Relaxed structures: I4/m Ti5Te4(100) on Cmcm MgTi2O5(001)

1 cell of Ti5Te4(100) on 2 of MgTi2O5(001), with [001] along [100]; the film is strained by −0.2% and −4.4% in the plane and +2.9% along its normal. The learned potential PET-MAD placed the film on the substrate, for up to three pairs of terminations. DFT then relaxed up to 6 Å on each side of the interface, with the rest of the substrate held and the rest of the film rigid, and the same atoms of each slab alone.

The interface (8 Mg, 40 O, 12 Te and 31 Ti atoms), relaxed in r2SCAN+rVV10:
91
Lattice="3.7316 0 0 0 9.7051 0 0 0 50.4" pbc="T T F"
O 1.865 4.427 7.067
O 3.731 9.279 7.067
O 1.866 1.772 7.546
O 0 6.624 7.546
Ti 3.73 1.22 7.716
Ti 1.864 6.073 7.716
Ti 1.864 3.481 8.729
Ti 3.73 8.333 8.729
O 0 3.031 8.807
O 1.866 7.883 8.807
O 3.73 0.427 9.354
O 1.865 5.279 9.354
Mg 3.731 1.929 10.713
O 1.866 2.743 10.661
Mg 1.865 6.782 10.713
O 0 7.596 10.661
O 0 0.456 12.037
O 1.866 5.309 12.037
O 0 3.044 12.547
Ti 1.866 3.56 12.503
O 1.866 7.897 12.547
Ti 0 8.412 12.503
Ti 0 1.293 13.836
O 1.866 1.808 13.792
Ti 1.866 6.145 13.836
O 0 6.661 13.792
O 1.866 4.396 14.302
O 0 9.249 14.302
O 0 2.116 15.662
Mg 1.866 2.945 15.662
O 1.866 6.968 15.662
Mg 0 7.798 15.662
O 1.866 4.396 17.021
O 0 9.249 17.021
Ti 0 1.293 17.487
O 1.866 1.808 17.531
Ti 1.866 6.145 17.487
O 0 6.661 17.531
O 0 3.044 18.776
Ti 1.866 3.56 18.82
O 1.866 7.897 18.776
Ti 0 8.412 18.82
O 0 0.456 19.286
O 1.866 5.309 19.286
Mg 0 1.915 20.644
Mg 1.866 6.764 20.638
O 1.866 2.74 20.67
O 0 7.611 20.666
O 1.866 5.292 21.976
O 0 0.488 22.063
Ti 1.866 3.61 22.473
O 1.866 7.925 22.512
Ti 0 8.378 22.474
O 0 3.053 22.575
O 0 6.688 23.677
Ti 0.001 1.271 23.766
O 1.866 1.791 23.935
Ti 1.866 6.201 23.852
O 1.866 4.436 24.298
O 0.001 9.277 24.342
O 1.866 6.985 25.51
Mg 0 7.713 25.549
Mg 1.867 3.01 25.575
O 0.001 2.488 25.973
Te 1.868 9.652 27.234
Ti 0.002 1.931 27.813
Te 1.868 3.576 29.117
Ti 0.003 8.782 29.055
Ti 1.869 0.791 29.981
Te 1.869 7.615 30.657
Ti 0.003 2.592 31.049
Ti 0.003 9.192 31.966
Te 0.003 5.025 32.367
Te 1.869 1.378 32.762
Ti 1.868 6.868 33.283
Ti 1.868 3.801 34.002
Te 0.004 8.418 34.631
Ti 0.002 5.609 35.224
Te 0.003 2.796 35.816
Ti 1.872 7.418 36.444
Ti 1.869 4.349 37.161
Te 1.866 0.183 37.618
Te 0.003 6.177 38.045
Ti 0.003 2.057 38.512
Ti 0.001 8.612 39.237
Te 1.867 3.636 39.87
Ti 1.868 0.768 40.425
Te 1.867 7.621 41.105
Ti 0.001 2.444 41.558
Ti 3.731 9.399 42.185
Te 1.867 1.402 43.349

The strained slab of I4/m Ti5Te4(100) alone (12 Te and 15 Ti atoms), relaxed in r2SCAN+rVV10:
27
Lattice="3.7316 0 0 0 9.7051 0 0 0 30.24" pbc="T T F"
Te 1.872 0.146 7.043
Ti 0.006 1.868 8.142
Ti 0.006 8.831 8.847
Te 1.872 3.622 9.225
Ti 1.873 0.792 9.915
Te 1.872 7.639 10.489
Ti 0.006 2.67 11.079
Ti 0.007 9.199 11.835
Te 0.006 5.098 12.299
Te 1.872 1.391 12.694
Ti 1.872 6.922 13.181
Ti 1.872 3.855 13.899
Te 0.008 8.473 14.529
Ti 0.006 5.663 15.122
Te 0.007 2.85 15.714
Ti 1.876 7.473 16.341
Ti 1.873 4.403 17.059
Te 1.87 0.237 17.516
Te 0.007 6.231 17.943
Ti 0.007 2.111 18.41
Ti 0.005 8.666 19.135
Te 1.871 3.69 19.767
Ti 1.871 0.822 20.323
Te 1.871 7.676 21.003
Ti 0.004 2.498 21.456
Ti 0.003 9.453 22.083
Te 1.871 1.456 23.246

The interface (8 Mg, 40 O, 12 Te and 31 Ti atoms), relaxed in r2SCAN+rVV10:
91
Lattice="3.7316 0 0 0 9.7051 0 0 0 50.4" pbc="T T F"
O 1.867 2.626 6.861
O 0.001 7.479 6.861
Mg 3.731 2.023 6.986
Mg 1.865 6.875 6.986
O 3.73 0.435 8.077
O 1.864 5.288 8.077
Ti 1.865 3.538 8.555
Ti 3.731 8.39 8.555
O 3.73 3.073 8.712
O 1.864 7.925 8.712
O 1.865 1.778 9.888
O 3.731 6.631 9.888
Ti 0.002 1.262 9.955
Ti 1.868 6.115 9.955
O 1.866 4.399 10.4
O 0.001 9.252 10.4
O 0 2.116 11.76
Mg 1.866 2.945 11.76
O 1.866 6.968 11.76
Mg 0 7.798 11.76
O 1.866 4.396 13.12
O 0 9.249 13.12
Ti 0 1.293 13.586
O 1.866 1.808 13.63
Ti 1.866 6.145 13.586
O 0 6.661 13.63
O 0 3.044 14.875
Ti 1.866 3.56 14.919
O 1.866 7.897 14.875
Ti 0 8.412 14.919
O 0 0.456 15.385
O 1.866 5.309 15.385
Mg 0 1.907 16.744
O 1.866 2.737 16.744
Mg 1.866 6.76 16.744
O 0 7.589 16.744
O 0 0.456 18.104
O 1.866 5.309 18.104
O 0 3.044 18.614
Ti 1.866 3.56 18.57
O 1.866 7.897 18.614
Ti 0 8.412 18.57
Ti 0 1.293 19.903
O 1.866 1.808 19.859
Ti 1.866 6.145 19.903
O 0 6.661 19.859
O 1.866 4.396 20.369
O 0 9.249 20.369
O 0 2.137 21.736
Mg 1.866 2.942 21.654
O 1.866 6.935 21.769
Mg 0 7.773 21.76
O 1.866 4.267 23.084
O 0 9.223 23.341
Ti 0 1.37 23.443
O 1.866 1.63 23.56
O 0 6.505 23.6
Ti 1.866 6.039 23.652
O 0 2.823 24.781
Ti 1.866 3.444 24.784
O 1.866 7.673 24.877
Ti 0 8.165 24.862
O 1.866 5.088 25.37
O 0 9.239 26.285
Te 1.866 2.1 27.425
Ti 0 0.129 28.052
Ti 0 3.04 29.241
Te 1.866 8.276 29.439
Ti 1.866 1.358 30.215
Te 1.866 4.23 30.851
Ti 0 9.264 31.328
Ti 0 2.675 32.185
Te 0 6.817 32.591
Te 1.866 0.787 33.005
Ti 1.866 4.979 33.5
Ti 1.866 8.046 34.218
Te 0.001 3.429 34.847
Ti 3.731 6.238 35.44
Te 0 9.05 36.033
Ti 1.869 4.428 36.66
Ti 1.867 7.498 37.378
Te 1.864 1.959 37.835
Te 0 5.67 38.262
Ti 0 0.085 38.729
Ti 3.73 3.235 39.453
Te 1.865 8.211 40.086
Ti 1.865 1.374 40.642
Te 1.864 4.226 41.322
Ti 3.73 9.403 41.774
Ti 3.728 2.448 42.401
Te 1.864 0.74 43.565
